Relaxed structures from a DFT study of N2 adsorbed on bare AlN(10-10)

They can include metastable forms and reference structures, such as a clean host or a free molecule. Learned potentials proposed many of the starting structures, and made any amorphous part.

A slab (Al48N50), relaxed in r2SCAN+rVV10 with the first 48 atoms held:
98
Lattice="10.556 0 0 -4.6852 8.7729 0 0 0 26" pbc="T T F"
N 8.3 0.931 5.001
N 0.482 2.393 5
N 3.22 3.856 5
N 5.958 5.318 5
N -1.861 6.78 5
N 0.877 8.242 5
Al 1.306 0.851 5.201
Al 4.044 2.313 5.201
Al 6.782 3.775 5.202
Al -1.037 5.237 5.201
Al 1.701 6.699 5.201
Al 4.439 8.161 5.201
Al 6.656 0.716 5.763
N 3.024 0.928 5.84
Al -1.162 2.178 5.763
N 5.762 2.39 5.841
Al 1.576 3.64 5.763
N -2.057 3.853 5.841
Al 4.313 5.102 5.763
N 0.681 5.315 5.84
Al -3.505 6.564 5.763
N 3.419 6.777 5.84
Al -0.767 8.026 5.763
N -4.399 8.239 5.84
N 6.92 0.221 7.64
N -0.898 1.683 7.64
N 1.84 3.146 7.64
N 4.577 4.608 7.64
N -3.241 6.07 7.64
N -0.503 7.532 7.64
Al -0.009 0.019 7.68
Al 2.728 1.482 7.68
Al 5.466 2.944 7.681
Al -2.352 4.406 7.681
Al 0.386 5.868 7.68
Al 3.123 7.33 7.68
Al 5.277 0.003 8.512
N 1.644 0.218 8.535
Al 8.015 1.465 8.512
N 4.381 1.681 8.535
Al 0.197 2.927 8.512
N 7.119 3.143 8.536
Al 2.934 4.389 8.512
N -0.699 4.605 8.535
Al 5.673 5.851 8.512
N 2.038 6.067 8.535
Al -2.146 7.314 8.512
N 4.777 7.529 8.535
Al 1.369 0.733 10.346
N 8.291 0.949 10.322
Al 4.105 2.199 10.346
N 0.473 2.411 10.322
Al 6.843 3.66 10.345
N 3.212 3.877 10.325
Al -0.976 5.122 10.346
N 5.948 5.335 10.321
Al 1.764 6.582 10.346
N -1.874 6.798 10.324
Al 4.502 8.044 10.346
N 0.868 8.259 10.322
Al 6.638 0.749 11.174
N 3.012 0.953 11.219
Al -1.18 2.212 11.174
N 5.75 2.414 11.218
Al 1.558 3.675 11.173
N -2.069 3.875 11.217
Al 4.301 5.141 11.186
N 0.668 5.338 11.219
Al 7.026 6.596 11.185
N 3.405 6.801 11.217
Al -0.786 8.061 11.172
N -4.412 8.264 11.217
N 6.933 0.199 13.014
N -0.886 1.661 13.013
N 1.85 3.122 13.012
N 4.593 4.589 13.019
N 7.322 6.047 13.018
N -0.489 7.51 13.012
Al 2.745 1.449 13.096
Al 5.481 2.913 13.089
Al -2.335 4.376 13.088
Al 0.404 5.836 13.096
Al 3.15 7.297 13.093
Al 5.875 8.752 13.093
Al 5.215 0.122 13.649
Al 7.953 1.582 13.649
Al 0.133 3.046 13.649
Al 2.872 4.509 13.64
Al -2.21 7.432 13.639
Al 5.62 5.952 13.733
N 1.652 0.2 13.86
N 4.391 1.665 13.862
N 7.128 3.126 13.861
N -0.692 4.588 13.862
N 2.049 6.051 13.86
N 4.786 7.511 13.859
N 5.994 5.297 15.727
N 6.126 5.104 16.794
